Relaxed structures from a DFT study of gaseous TaBr; name: tantalum monobromide

They can include metastable forms and fragments. An ion may have rearranged or come apart. Learned potentials proposed many of the starting structures.

The neutral form of TaBr (1 Br and 1 Ta atoms, triplet), relaxed in ωB97X-D3(BJ):
2
pbc="F F F"
Ta 1.059 -0.18 -0.534
Br -1.059 0.18 0.534

The cation of TaBr (1 Br and 1 Ta atoms, charge +1, quartet), relaxed in ωB97X-D3(BJ):
2
pbc="F F F"
Ta 1.011 -0.163 -0.54
Br -1.011 0.163 0.54

The anion of TaBr (1 Br and 1 Ta atoms, charge -1, quartet), relaxed in ωB97X-D3(BJ):
2
pbc="F F F"
Ta 1.135 -0.205 -0.58
Br -1.135 0.205 0.58
